Relaxed point defects in CuGaSi2O6 (C2/c)

Each is one defect in a periodic cell, named by the atoms that it adds and removes. Nearby atoms may have rearranged, and its site needn't be the most stable one. Unless it was free, the lattice is the bulk crystal's, which may come from another functional.

One Ga vacancy (Cu8Ga7O48Si16, charge -2, atomic moments summing to 1 μB), loosely relaxed in r2SCAN:
79
Lattice="-10.6826 0 0.0055 0.1194 5.5106 9.1738 -0.1194 5.5106 -9.1738" pbc="T T T"
Cu -0.774 5.5 -8.026
O -4.841 5.712 -6.869
O -8.621 5.457 -6.838
O -0.371 4.665 -6.29
Si -9.573 4.843 -5.667
Si -5.175 4.754 -5.596
O -8.901 3.48 -5.149
O -3.76 4.494 -4.853
O -6.198 5.533 -4.581
O -9.789 5.918 -4.456
O -1.64 6.859 -4.325
Ga -3.28 3.186 -3.682
Cu -3.38 6.606 -3.569
O -7.351 7.739 -3.647
Si -0.265 6.522 -3.486
Si -6.517 6.43 -3.27
O -4.759 2.23 -3.234
Ga -8.827 8.701 -3.201
O -10.354 7.841 -2.774
O -5.041 6.859 -2.661
O -0.655 5.419 -2.364
O -7.339 5.568 -2.157
O -2.957 4.172 -2.099
O -3.21 8.988 -1.728
O -8.574 3.282 -1.503
Si -1.603 4.656 -1.292
Ga -4.681 8.056 -1.265
Cu -4.606 4.087 -1.244
Ga -10.091 2.383 -1.02
Si -7.701 4.517 -0.974
O -6.2 8.921 -0.798
O -0.849 3.4 -0.658
O -1.055 10.174 -0.591
O -6.25 4.011 -0.388
O -2.078 5.7 -0.15
O -7.271 0.206 -0.011
Cu -0.083 8.758 -0.009
O -3.492 10.965 -0.042
O -4.396 6.906 0.189
O -8.45 5.195 0.289
O -9.743 1.213 0.382
O -9.61 7.518 0.505
O -4.404 2.268 0.746
Si -3.04 6.363 0.983
Si -8.28 0.91 1.053
Ga -5.994 2.992 1.148
Si -3.713 0.906 1.241
Cu -5.99 6.941 1.151
Si -8.944 6.359 1.313
O -7.584 2.269 1.549
O -2.373 7.519 1.796
O -2.252 1.211 1.917
O -3.537 5.2 2.006
O -7.59 6.903 2.108
Cu -1.216 8.754 2.31
O -9.906 5.697 2.446
O -5.735 4.017 2.679
O -0.458 3.398 2.948
O -5.79 8.917 3.092
Ga -1.899 2.382 3.316
Si -4.285 4.52 3.269
Cu -7.378 4.092 3.533
Si -10.384 4.653 3.586
Ga -7.313 8.057 3.559
O -3.416 3.282 3.797
O -9.027 4.171 4.386
O -4.652 5.57 4.452
O -0.649 5.415 4.656
O -6.951 6.861 4.957
O -1.633 7.835 5.069
Si -5.474 6.432 5.565
Si -1.041 6.516 5.778
Cu -8.612 6.606 5.867
O -10.351 6.855 6.626
O -2.202 5.913 6.751
O -5.787 5.537 6.878
O -8.224 4.499 7.14
Si -6.813 4.759 7.891
Si -2.414 4.84 7.964

One Si vacancy (Cu8Ga8O48Si15, charge -3, atomic moments summing to 1 μB), loosely relaxed in r2SCAN:
79
Lattice="-10.6826 0 0.0055 0.1194 5.5106 9.1738 -0.1194 5.5106 -9.1738" pbc="T T T"
O -4.571 5.28 -6.847
O -0.362 4.087 -6.669
O -8.32 4.439 -6.405
Cu -1.995 4.058 -5.737
Si -9.734 4.254 -5.659
Si -4.99 4.491 -5.51
O -3.58 4.114 -4.724
O -10.186 5.473 -4.67
O -5.804 5.493 -4.524
O -1.766 6.903 -4.274
O -7.184 7.656 -3.812
Si -0.335 6.364 -3.607
Ga -8.693 8.621 -3.502
Ga -3.251 2.939 -3.289
Si -6.368 6.391 -3.308
Cu -3.369 6.863 -3.292
Cu -8.804 2.026 -3.206
O -10.153 7.608 -3.106
O -4.823 2.179 -2.802
O -0.761 5.381 -2.386
O -7.306 5.451 -2.376
O -5.049 6.871 -2.432
O -8.379 9.778 -2.06
O -2.833 3.904 -1.718
O -8.737 3.353 -1.528
O -3.264 8.871 -1.504
Si -7.708 4.533 -1.114
Si -1.495 4.68 -1.12
Si -2.38 10.138 -1.069
Cu -4.562 3.926 -0.959
Ga -4.808 8.079 -0.994
O -6.195 9.17 -0.7
O -7.236 0.651 -0.644
O -6.37 3.777 -0.56
O -0.958 9.647 -0.451
O -0.551 3.729 -0.272
O -2.093 5.872 -0.194
Ga -9.733 2.666 -0.064
O -3.222 0.024 0.007
O -8.384 5.484 0.009
O -10.164 0.943 0.307
Ga -6.727 2.098 0.347
O -4.435 6.952 0.435
O -9.862 7.551 0.571
O -4.973 1.858 0.817
Si -2.955 6.523 1.014
Ga -0.593 8.566 0.98
Cu -0.993 1.135 1.233
O -8.287 2.701 1.177
Si -8.985 6.389 1.228
Si -3.855 0.825 1.276
Cu -5.946 6.248 1.464
O -2.159 7.81 1.548
O -2.612 1.585 2.041
O -7.703 6.959 2.048
O -3.187 5.427 2.179
O -9.922 5.492 2.205
Cu -7.218 3.686 2.358
O -5.651 4.579 2.694
O -0.49 3.335 3.012
Si -4.225 4.875 3.336
O -5.665 8.699 3.255
Ga -7.458 8.263 3.383
Ga -2.064 2.623 3.51
Si -10.271 4.58 3.505
O -3.475 3.622 4.036
O -8.87 4.101 4.161
O -9.286 8.334 4.244
O -4.457 6.105 4.388
O -0.476 5.42 4.571
O -6.962 7.208 4.988
O -1.617 7.662 5.326
Si -5.541 6.597 5.502
Si -0.854 6.339 5.853
O -5.881 5.269 6.387
O -10.21 6.663 6.725
O -1.915 5.535 6.809
Si -6.805 4.847 7.661
Cu -9.691 5.259 8.078

One interstitial Ga atom (Cu8Ga9O48Si16, charge +3), loosely relaxed in r2SCAN:
81
Lattice="-10.6826 0 0.0055 0.1194 5.5106 9.1738 -0.1194 5.5106 -9.1738" pbc="T T T"
O -8.735 5.309 -7.005
O -4.781 5.643 -6.768
O -0.411 4.133 -6.589
Si -9.709 4.652 -5.911
Cu -2.07 4.26 -5.748
Si -5.129 4.6 -5.586
O -8.89 3.36 -5.28
O -3.707 4.198 -4.868
O -10.012 5.666 -4.685
O -6.113 5.287 -4.478
O -1.719 6.777 -4.318
O -7.178 7.66 -3.893
Si -0.332 6.34 -3.583
Cu -3.373 6.712 -3.46
Ga -3.369 3.044 -3.446
Cu -8.696 3.485 -3.443
Ga -8.724 8.364 -3.416
Si -6.412 6.352 -3.305
O -4.941 2.2 -3.127
O -10.268 7.646 -2.965
O -5.016 6.788 -2.588
O -0.643 5.266 -2.423
O -7.395 5.669 -2.186
O -3.034 4.18 -2.011
O -8.518 3.361 -1.603
O -3.183 8.87 -1.646
Si -1.61 4.584 -1.3
Si -6.879 10.136 -1.271
Ga -4.651 7.954 -1.167
Ga -10.029 2.419 -1.117
Cu -4.665 4.251 -1.127
Cu -9.983 9.644 -1.146
Si -7.706 4.654 -0.965
Si -2.363 10.073 -0.984
O -0.866 3.257 -0.761
O -6.262 8.754 -0.828
O -6.324 4.143 -0.282
O -0.956 9.547 -0.295
O -7.313 0.121 -0.107
O -1.946 5.628 -0.115
O -8.691 5.304 0.124
O -9.679 1.21 0.23
O -3.281 10.764 0.154
O -4.315 6.817 0.269
O -4.476 2.065 0.633
O -9.756 7.677 0.753
Si -8.259 0.849 0.997
Si -2.915 6.318 0.996
Cu -0.652 1.168 1.115
Ga -5.959 2.937 1.122
Cu -5.955 6.699 1.145
Ga -0.66 8.437 1.177
Si -3.703 0.82 1.284
Si -9.032 6.362 1.295
O -7.551 2.175 1.535
O -2.137 7.552 1.663
O -2.291 1.308 1.995
O -7.605 6.748 2.034
O -3.362 5.235 2.112
O -9.948 5.64 2.43
O -5.673 4.02 2.614
O -5.747 8.785 3.04
O -0.355 3.249 3.093
Si -4.255 4.552 3.274
Ga -1.96 2.44 3.436
Ga -7.259 7.933 3.398
Cu -7.323 4.093 3.477
Si -10.417 4.621 3.569
O -3.427 3.352 3.932
O -4.712 5.647 4.391
O -8.951 4.376 4.48
O -0.614 5.373 4.683
O -7.115 6.739 4.973
O -1.682 7.704 5.406
Si -5.524 6.379 5.559
Ga -8.583 5.841 5.73
Si -0.969 6.378 5.894
O -10.056 6.743 6.474
O -5.898 5.384 6.773
O -8.241 4.393 7.011
O -1.767 5.652 7.076

One interstitial Ga atom (Cu8Ga9O48Si16, charge +2, atomic moments summing to 0.9 μB), loosely relaxed in r2SCAN:
81
Lattice="-10.6826 0 0.0055 0.1194 5.5106 9.1738 -0.1194 5.5106 -9.1738" pbc="T T T"
O -8.675 5.248 -7.002
O -4.772 5.758 -6.722
O -0.359 4.079 -6.596
Si -9.649 4.583 -5.908
Cu -2.04 4.211 -5.764
Si -5.118 4.641 -5.61
O -8.797 3.304 -5.296
O -3.697 4.212 -4.895
O -9.995 5.571 -4.676
O -6.116 5.253 -4.473
O -1.696 6.74 -4.309
O -7.207 7.621 -3.867
Si -0.288 6.313 -3.589
Cu -3.371 6.677 -3.454
Ga -3.372 3.087 -3.438
Cu -8.697 3.163 -3.442
Ga -8.709 8.472 -3.441
Si -6.449 6.314 -3.301
O -4.908 2.203 -3.109
O -10.214 7.622 -3.02
O -5.037 6.742 -2.59
O -0.631 5.253 -2.418
O -7.415 5.576 -2.199
O -3.044 4.211 -1.985
O -8.615 3.306 -1.587
O -3.208 8.776 -1.545
Si -1.619 4.639 -1.276
Si -6.902 10.164 -1.324
Ga -4.724 7.907 -1.158
Cu -10.038 9.78 -1.192
Cu -4.701 4.216 -1.115
Ga -10.148 2.398 -1.014
Si -7.767 4.585 -0.971
Si -2.467 10.074 -0.985
O -6.288 8.778 -0.86
O -0.899 3.366 -0.61
O -6.379 4.083 -0.279
O -1.004 9.666 -0.317
O -1.962 5.754 -0.16
O -7.283 0.149 -0.127
O -8.746 5.249 0.118
O -3.362 10.783 0.166
O -4.369 6.767 0.28
O -9.63 1.259 0.352
O -4.409 2.164 0.69
O -9.85 7.62 0.652
Si -8.192 0.832 1.034
Si -2.928 6.375 0.986
Cu -6.017 6.601 1.096
Ga -0.682 8.483 1.105
Cu -0.601 1.081 1.182
Ga -5.934 2.974 1.192
Si -3.688 0.867 1.302
Si -9.108 6.344 1.256
O -7.451 2.108 1.64
O -2.205 7.67 1.602
O -7.669 6.778 1.931
O -2.245 1.26 2.003
O -3.257 5.27 2.12
O -10.012 5.664 2.424
O -5.615 4.155 2.615
O -5.716 8.88 2.893
O -0.316 3.268 3.145
Si -4.147 4.562 3.274
Ga -7.147 7.909 3.3
Ga -1.885 2.404 3.438
Cu -7.266 4.294 3.492
Si -10.397 4.658 3.619
O -3.404 3.263 3.83
O -8.923 4.415 4.456
O -4.419 5.599 4.489
O -0.623 5.396 4.727
O -6.821 6.656 4.67
O -1.722 7.712 5.391
Si -5.408 6.358 5.508
Ga -8.582 6.116 5.744
Si -1.09 6.36 5.948
O -5.889 5.396 6.727
O -10.354 6.671 6.776
O -8.26 4.4 7.023
O -2.067 5.606 6.98

O in place of one Cu atom (Cu7Ga8O49Si16, charge -1), loosely relaxed in r2SCAN:
80
Lattice="-10.6826 0 0.0055 0.1194 5.5106 9.1738 -0.1194 5.5106 -9.1738" pbc="T T T"
Si -4.077 6.105 -7.953
O -8.709 5.243 -7.002
O -2.758 6.151 -6.951
O -5.09 5.354 -6.935
O -0.407 4.152 -6.56
Si -9.676 4.612 -5.865
Cu -2.121 4.435 -5.777
Si -5.234 4.52 -5.557
O -8.941 3.345 -5.2
O -3.771 4.266 -4.85
O -10.012 5.704 -4.719
O -6.175 5.332 -4.51
O -1.653 6.934 -4.497
O -7.25 7.67 -3.816
Si -0.317 6.45 -3.674
Cu -3.36 6.912 -3.701
Ga -3.377 3.057 -3.473
Si -6.453 6.379 -3.305
Ga -8.73 8.594 -3.345
O -4.86 2.116 -3.045
O -10.247 7.704 -3.014
O -4.976 6.84 -2.732
O -0.802 5.414 -2.526
O -7.284 5.659 -2.11
O -3.048 4.155 -1.989
O -8.348 9.737 -1.914
O -3.081 8.81 -1.739
O -8.548 3.378 -1.507
Si -1.618 4.671 -1.339
Ga -4.609 7.972 -1.288
Si -6.886 10.106 -1.252
Cu -4.677 4.215 -1.099
Si -2.432 10.125 -1.073
Ga -10.032 2.446 -0.99
Cu -9.997 10.101 -1.028
Si -7.73 4.625 -0.942
O -6.149 8.763 -0.776
O -0.801 3.457 -0.721
O -1.039 9.774 -0.287
O -6.322 4.13 -0.231
O -1.991 5.731 -0.172
O -3.553 10.716 -0.055
O -7.158 0.091 -0.02
O -9.59 1.127 0.181
O -8.634 5.388 0.173
O -4.328 6.875 0.197
O -9.835 7.705 0.661
O -4.541 2.004 0.765
Si -2.923 6.447 0.94
Si -8.237 0.799 0.997
Cu -5.961 6.95 1.101
Ga -0.648 8.612 1.12
Ga -6.012 2.948 1.189
Si -9.019 6.486 1.295
O -2.168 7.726 1.529
O -1.723 1.677 1.552
O -7.539 2.111 1.617
O -7.603 6.969 1.972
O -3.341 5.422 2.115
O -9.86 5.864 2.533
O -5.592 4.087 2.61
O -0.175 3.481 2.984
Ga -1.702 2.57 3.172
Si -4.159 4.601 3.247
O -5.747 8.615 3.25
Cu -7.209 4.266 3.518
Ga -7.362 7.911 3.558
O -3.264 3.359 3.711
Si -10.223 4.763 3.659
O -8.83 4.338 4.438
O -4.575 5.577 4.476
O -0.553 5.406 4.742
O -6.966 6.708 4.939
O -1.739 7.712 5.274
Si -5.495 6.324 5.588
Si -0.982 6.45 5.901
Cu -8.602 6.714 5.852
O -10.274 6.889 6.659
O -5.831 5.292 6.791
O -1.952 5.717 6.974

O in place of one Ga atom (Cu8Ga7O49Si16, charge -1, atomic moments summing to 1.9 μB), loosely relaxed in r2SCAN:
80
Lattice="-10.6826 0 0.0055 0.1194 5.5106 9.1738 -0.1194 5.5106 -9.1738" pbc="T T T"
Cu -0.778 6.071 -7.979
O -8.545 5.52 -6.856
O -4.881 5.748 -6.794
O -0.296 4.61 -6.636
Si -9.591 4.812 -5.832
Si -5.174 4.758 -5.539
O -8.928 3.465 -5.257
O -3.754 4.533 -4.777
O -9.906 5.848 -4.591
O -6.197 5.489 -4.497
O -1.657 6.901 -4.254
Ga -3.291 3.162 -3.651
O -7.273 7.765 -3.704
Cu -3.402 6.441 -3.548
Si -0.282 6.407 -3.523
O -4.759 2.214 -3.168
Si -6.491 6.451 -3.233
Ga -8.753 8.665 -3.202
O -10.239 7.651 -2.703
O -5.023 6.831 -2.575
O -0.659 5.329 -2.381
O -2.994 4.176 -2.067
O -7.414 5.693 -2.13
O -3.268 9.111 -1.812
O -8.558 3.373 -1.484
Si -1.62 4.602 -1.277
Si -6.916 10.233 -1.268
Cu -4.65 4.201 -1.219
Ga -4.624 8.069 -1.218
Ga -10.042 2.43 -1.045
Si -7.741 4.639 -0.945
Cu -10.447 7.852 -0.799
O -6.164 8.904 -0.751
O -0.869 3.337 -0.657
O -1.104 10.191 -0.492
O -6.279 4.207 -0.324
O -2.027 5.682 -0.142
O -7.219 0.237 -0.043
O -1.215 8.798 0.05
O -3.547 10.972 0.028
O -8.583 5.358 0.237
O -9.697 1.222 0.329
O -4.234 7.045 0.309
O -4.463 2.288 0.762
O -9.726 7.677 0.901
Si -8.229 0.941 1.014
Ga -6.015 3.093 1.147
Si -2.954 6.291 1.06
Cu -5.892 6.985 1.198
Si -3.787 0.939 1.294
Si -8.942 6.402 1.43
O -7.607 2.345 1.469
O -2.327 1.257 1.985
O -3.589 5.09 1.957
Cu -0.969 8.556 1.978
O -7.518 6.872 2.125
O -2.14 7.195 2.062
O -9.844 5.658 2.553
O -5.8 4.053 2.72
O -0.55 3.432 2.973
O -5.744 8.906 3.135
Si -4.334 4.525 3.285
Ga -1.979 2.43 3.403
Cu -7.444 4.075 3.563
Ga -7.295 8.073 3.552
Si -10.432 4.639 3.652
O -3.509 3.279 3.87
O -9.1 4.069 4.431
O -4.633 5.639 4.423
O -0.677 5.402 4.739
O -6.944 6.888 4.963
O -1.598 7.883 5.132
Si -5.477 6.432 5.571
Si -1.007 6.562 5.822
Cu -8.592 6.669 5.837
O -10.288 6.872 6.628
O -5.812 5.466 6.828
O -2.128 6.033 6.889
O -8.237 4.388 7.231
Si -2.502 4.913 7.994

O in place of one Ga atom (Cu8Ga7O49Si16, charge -3), loosely relaxed in r2SCAN:
80
Lattice="-10.6826 0 0.0055 0.1194 5.5106 9.1738 -0.1194 5.5106 -9.1738" pbc="T T T"
Cu -0.718 5.526 -8.218
O -8.794 5.358 -6.889
O -4.685 5.687 -6.898
O -0.548 4.373 -6.545
Si -9.812 4.633 -5.821
Si -5.042 4.774 -5.589
O -9.041 3.336 -5.254
O -3.648 4.259 -4.995
O -10.072 5.695 -4.608
O -5.829 5.66 -4.462
O -1.708 6.96 -4.29
Ga -3.244 3.132 -3.647
O -7.191 7.726 -3.636
Si -0.346 6.447 -3.542
Cu -3.401 7.79 -3.453
O -4.735 2.169 -3.178
Ga -8.719 8.597 -3.175
Si -6.277 6.495 -3.14
O -10.235 7.675 -2.865
O -0.765 5.428 -2.362
O -4.928 6.969 -2.36
O -7.207 5.55 -2.164
O -3.02 4.15 -2.051
O -3.478 9.229 -2.121
O -8.303 9.7 -1.793
O -8.559 3.331 -1.503
Si -1.658 4.632 -1.273
Cu -4.646 4.097 -1.168
Si -6.891 10.188 -1.159
Si -2.48 10.235 -1.193
Ga -10.074 2.403 -1.054
Si -7.68 4.561 -0.97
Ga -4.409 8.161 -0.869
O -0.837 10.294 -0.86
O -0.853 3.378 -0.697
O -6.007 9.011 -0.525
O -6.286 4.017 -0.281
Cu -10.508 8.9 -0.265
O -3.392 0.194 -0.198
O -2.05 5.631 -0.061
O -7.301 0.232 0.013
O -2.716 8.862 -0.007
O -8.487 5.314 0.207
O -9.756 1.283 0.4
O -4.346 6.753 0.413
O -9.647 7.633 0.66
O -4.4 2.332 0.846
Si -8.324 0.878 1.09
Si -2.948 6.257 1.147
Si -3.635 0.959 1.188
Ga -6.031 2.952 1.222
Si -8.95 6.41 1.322
Cu -5.96 6.798 1.263
Cu -1.621 8.946 1.486
O -7.588 2.184 1.68
O -2.162 1.27 1.848
O -3.411 5.036 2.126
O -7.576 6.883 2.128
O -2.207 7.291 2.096
O -9.83 5.638 2.447
O -5.719 3.983 2.747
O -0.39 3.391 2.974
O -5.901 9.094 3.112
Ga -1.828 2.364 3.274
Si -4.267 4.446 3.35
Ga -7.325 8.093 3.538
Cu -7.345 4.102 3.616
Si -10.32 4.648 3.622
O -3.404 3.181 3.878
O -8.985 4.159 4.471
O -4.641 5.493 4.524
O -0.582 5.436 4.653
O -6.902 6.887 4.924
O -1.533 7.877 5.218
Si -5.471 6.393 5.611
Si -0.982 6.499 5.821
Cu -8.559 6.719 5.803
O -10.24 6.833 6.621
O -2.133 5.856 6.723
O -5.917 5.499 6.882

O in place of one Ga atom (Cu8Ga7O49Si16, charge -2, atomic moments summing to 1 μB), loosely relaxed in r2SCAN:
80
Lattice="-10.6826 0 0.0055 0.1194 5.5106 9.1738 -0.1194 5.5106 -9.1738" pbc="T T T"
Cu -0.789 5.841 -8.089
O -8.601 5.457 -6.871
O -4.879 5.755 -6.812
O -0.385 4.6 -6.493
Si -9.637 4.795 -5.799
Si -5.165 4.758 -5.558
O -8.935 3.469 -5.206
O -3.742 4.493 -4.845
O -9.878 5.867 -4.564
O -6.175 5.496 -4.502
O -1.658 6.904 -4.289
Ga -3.27 3.194 -3.669
O -7.306 7.738 -3.682
Si -0.289 6.431 -3.532
Cu -3.38 6.668 -3.51
O -4.736 2.223 -3.196
Si -6.485 6.442 -3.23
Ga -8.774 8.672 -3.193
O -10.281 7.695 -2.731
O -5.023 6.864 -2.586
O -0.679 5.355 -2.391
O -2.996 4.171 -2.063
O -7.361 5.655 -2.11
O -3.282 9.131 -1.851
O -8.571 3.371 -1.474
Si -1.63 4.627 -1.28
Si -6.911 10.254 -1.271
Cu -4.642 4.133 -1.205
Ga -4.62 8.092 -1.217
Ga -10.065 2.433 -1.019
Si -7.722 4.61 -0.925
Cu -10.428 7.819 -0.796
O -6.17 8.918 -0.766
O -0.864 3.383 -0.645
O -1.073 10.213 -0.547
O -6.273 4.132 -0.313
O -2.053 5.695 -0.14
O -7.226 0.23 -0.027
O -1.26 8.729 0.048
O -3.535 10.934 0.024
O -9.693 1.244 0.338
O -8.523 5.324 0.283
O -4.254 7.058 0.298
O -4.461 2.257 0.723
O -9.595 7.713 0.869
Si -8.254 0.915 1.032
Si -2.981 6.303 1.062
Ga -6.012 3.035 1.168
Cu -5.89 7.005 1.217
Si -3.763 0.922 1.275
Si -8.904 6.417 1.433
O -7.594 2.288 1.538
O -2.314 1.262 1.948
O -3.641 5.083 1.925
Cu -1.104 8.624 1.953
O -2.213 7.192 2.105
O -7.486 6.838 2.18
O -9.838 5.685 2.545
O -5.788 3.986 2.744
O -0.533 3.459 2.961
O -5.776 8.928 3.108
Ga -1.946 2.416 3.342
Si -4.331 4.515 3.279
Cu -7.441 4.05 3.565
Si -10.42 4.664 3.644
Ga -7.31 8.085 3.569
O -3.457 3.299 3.852
O -9.092 4.088 4.43
O -4.658 5.623 4.416
O -0.662 5.426 4.736
O -6.939 6.912 4.99
O -1.576 7.906 5.153
Si -5.467 6.445 5.571
Si -1.007 6.573 5.83
Cu -8.588 6.681 5.869
O -10.295 6.873 6.65
O -5.789 5.503 6.85
O -2.152 6.035 6.863
O -8.214 4.435 7.186
Si -2.47 4.903 7.985

O in place of one Ga atom (Cu8Ga7O49Si16, charge -4, atomic moments summing to 1 μB), loosely relaxed in r2SCAN:
80
Lattice="-10.6826 0 0.0055 0.1194 5.5106 9.1738 -0.1194 5.5106 -9.1738" pbc="T T T"
Cu -0.725 5.292 -8.158
O -8.608 5.496 -6.788
O -4.773 5.722 -6.843
O -0.38 4.647 -6.336
Si -9.609 4.834 -5.681
Si -5.078 4.759 -5.564
O -8.904 3.493 -5.129
O -3.659 4.36 -4.922
O -6.021 5.554 -4.49
O -9.816 5.886 -4.448
O -1.542 7.059 -4.294
O -7.211 7.746 -3.651
Ga -3.229 3.161 -3.636
Si -0.233 6.531 -3.449
O -4.716 2.176 -3.29
Cu -2.637 8.279 -3.309
Si -6.376 6.45 -3.174
Ga -8.718 8.639 -3.126
O -10.21 7.742 -2.668
O -0.713 5.438 -2.357
O -5.002 6.77 -2.396
O -3.667 9.499 -2.355
O -7.391 5.584 -2.197
O -2.977 4.172 -2.057
O -8.557 3.32 -1.432
Cu -4.65 4.473 -1.263
Si -1.625 4.65 -1.266
Ga -4.397 8.087 -1.191
Si -2.514 10.109 -1.224
Si -6.828 10.216 -1.21
Ga -10.058 2.372 -0.985
Si -7.728 4.603 -0.953
O -0.819 3.401 -0.678
O -5.987 8.951 -0.701
O -0.895 10.086 -0.714
O -2.589 8.447 -0.588
O -6.266 4.153 -0.341
O -2.061 5.638 -0.06
Cu -0.8 8.272 0.006
O -3.426 10.853 -0.037
O -7.207 0.154 0.06
O -8.523 5.346 0.246
O -4.409 6.799 0.313
O -9.69 1.212 0.394
O -9.878 7.579 0.634
O -4.406 2.172 0.651
Si -8.241 0.895 1.066
Ga -5.941 2.981 1.067
Si -3.049 6.287 1.088
Cu -6.035 6.988 1.138
Si -3.67 0.838 1.186
Si -9.038 6.462 1.324
O -7.538 2.272 1.515
O -2.208 1.206 1.84
O -3.555 5.021 1.994
O -7.665 7.071 2.024
O -2.335 7.258 2.089
O -9.809 5.688 2.536
Cu -1.334 8.699 2.49
O -5.755 3.906 2.678
O -0.482 3.471 2.902
O -5.799 8.989 3.096
Ga -1.86 2.346 3.214
Si -4.313 4.411 3.27
Cu -7.41 3.908 3.522
Ga -7.302 8.107 3.537
Si -10.353 4.64 3.637
O -3.428 3.164 3.768
O -9.037 4.037 4.427
O -4.684 5.466 4.443
O -0.583 5.391 4.74
O -6.911 6.853 4.882
O -1.542 7.835 5.197
Si -5.453 6.39 5.549
Cu -8.54 6.705 5.819
Si -0.967 6.493 5.885
O -10.219 6.86 6.642
O -5.863 5.611 6.896
O -2.059 5.933 6.908
O -8.126 4.364 7.265

O in place of one Si atom (Cu8Ga8O49Si15, charge -2, atomic moments summing to 1.9 μB), loosely relaxed in r2SCAN:
80
Lattice="-10.6826 0 0.0055 0.1194 5.5106 9.1738 -0.1194 5.5106 -9.1738" pbc="T T T"
O -4.767 5.553 -6.798
O -0.392 4.091 -6.665
O -8.381 4.378 -6.563
Cu -2.056 4.147 -5.81
Si -9.731 4.266 -5.695
Si -5.113 4.585 -5.55
O -3.662 4.201 -4.853
O -10.136 5.521 -4.725
O -5.957 5.414 -4.432
O -1.755 6.894 -4.315
O -7.209 7.67 -3.757
Si -0.325 6.366 -3.66
Ga -3.417 3.019 -3.426
Cu -3.37 6.815 -3.363
Ga -8.713 8.599 -3.359
Si -6.401 6.397 -3.229
O -10.194 7.614 -3.075
O -4.943 2.184 -2.943
O -0.776 5.346 -2.484
O -5.022 6.893 -2.472
O -7.296 5.571 -2.153
O -3.114 4.192 -1.982
O -8.34 9.762 -1.938
O -8.79 3.412 -1.67
O -3.109 8.809 -1.52
Si -1.698 4.716 -1.319
Si -7.792 4.495 -1.052
Ga -10.205 2.479 -0.994
Cu -4.731 4.02 -1.044
Ga -4.702 8.082 -1.044
Si -2.292 10.095 -1.01
O -6.078 9.166 -0.687
O -7.117 0.633 -0.566
O -0.961 3.499 -0.611
O -6.484 3.699 -0.473
O -0.814 9.68 -0.447
O -2.067 5.872 -0.258
O -8.515 5.262 0.171
O -3.159 10.81 0.172
O -9.941 1.199 0.255
Ga -6.449 2.014 0.379
O -4.398 6.935 0.39
O -4.644 1.944 0.608
O -9.849 7.493 0.557
Si -2.914 6.517 0.962
Ga -0.543 8.546 0.989
Cu -0.764 1.242 1.242
Si -3.736 0.814 1.285
Si -9.013 6.339 1.274
Cu -5.934 6.325 1.387
O -2.129 7.807 1.49
O -7.488 2.53 1.892
O -7.681 6.918 2.003
O -2.437 1.449 2.058
O -3.128 5.421 2.127
O -8.374 1.581 2.312
O -5.6 4.555 2.423
O -9.944 5.584 2.369
O -0.474 3.362 3.068
Cu -7.223 4.078 3.232
Si -4.215 4.831 3.203
O -5.715 8.758 3.178
Ga -7.489 8.271 3.308
Ga -2.049 2.598 3.485
Si -10.301 4.605 3.602
O -3.526 3.544 3.897
O -8.872 4.141 4.282
O -4.503 5.995 4.311
O -9.247 8.379 4.255
O -0.507 5.386 4.709
O -7.002 7.023 4.808
O -1.798 7.65 5.285
Si -5.578 6.515 5.413
Cu -8.666 7.089 5.735
Si -0.993 6.396 5.872
O -5.895 5.237 6.376
O -10.331 6.881 6.658
O -1.941 5.626 6.943
Si -6.732 4.831 7.713
Cu -9.517 5.149 8.412

O in place of one Si atom (Cu8Ga8O49Si15, charge -3, atomic moments summing to 0.9 μB), loosely relaxed in r2SCAN:
80
Lattice="-10.6826 0 0.0055 0.1194 5.5106 9.1738 -0.1194 5.5106 -9.1738" pbc="T T T"
O -4.77 5.53 -6.798
O -0.42 4.096 -6.661
O -8.394 4.351 -6.604
Cu -2.072 4.132 -5.794
Si -9.735 4.245 -5.726
Si -5.129 4.586 -5.538
O -3.679 4.2 -4.841
O -10.132 5.494 -4.735
O -5.974 5.42 -4.424
O -1.732 6.907 -4.342
Si -0.312 6.358 -3.681
O -7.182 7.705 -3.727
Ga -3.431 3.006 -3.425
Cu -3.343 6.852 -3.387
Ga -8.702 8.621 -3.347
Si -6.396 6.414 -3.223
O -10.162 7.589 -3.088
O -4.948 2.158 -2.956
O -0.808 5.351 -2.509
O -4.992 6.876 -2.489
O -7.291 5.605 -2.134
O -3.127 4.174 -1.977
O -8.298 9.73 -1.895
O -8.818 3.471 -1.711
O -3.151 8.836 -1.575
Si -1.699 4.694 -1.333
Cu -4.758 4.025 -1.056
Si -7.814 4.517 -1.053
Ga -4.702 8.066 -1.058
Ga -10.168 2.456 -1.013
Si -2.35 10.123 -1.032
O -0.95 3.47 -0.657
O -6.061 9.139 -0.653
O -6.975 0.629 -0.504
O -6.505 3.713 -0.48
O -0.915 9.703 -0.422
O -2.05 5.84 -0.255
O -3.281 10.845 0.103
O -8.552 5.278 0.165
O -9.846 1.253 0.29
O -4.371 6.915 0.365
Ga -6.466 2.071 0.463
O -9.867 7.509 0.566
O -4.657 2.017 0.728
Si -2.9 6.494 0.96
Ga -0.557 8.583 0.971
Cu -0.714 1.187 1.212
Si -3.756 0.818 1.289
Si -9.034 6.351 1.277
Cu -5.966 6.493 1.309
O -2.116 7.778 1.496
O -7.626 2.628 1.841
O -2.399 1.377 2.027
O -7.693 6.901 2.012
O -3.138 5.404 2.123
O -5.621 4.54 2.405
O -9.961 5.607 2.383
O -8.089 1.569 2.604
O -0.468 3.37 3.043
Cu -7.265 4.108 3.186
Si -4.242 4.792 3.175
O -5.749 8.759 3.22
Ga -7.529 8.242 3.339
Ga -2.032 2.573 3.424
Si -10.313 4.615 3.606
O -3.527 3.494 3.836
O -9.272 8.373 4.246
O -8.889 4.158 4.297
O -4.5 5.94 4.314
O -0.549 5.373 4.705
O -6.999 6.974 4.799
O -1.806 7.657 5.266
Si -5.577 6.473 5.411
Cu -8.64 6.966 5.763
Si -1.003 6.402 5.868
O -5.874 5.21 6.397
O -10.342 6.883 6.639
O -1.985 5.656 6.926
Si -6.698 4.828 7.757
Cu -9.315 5.223 8.45
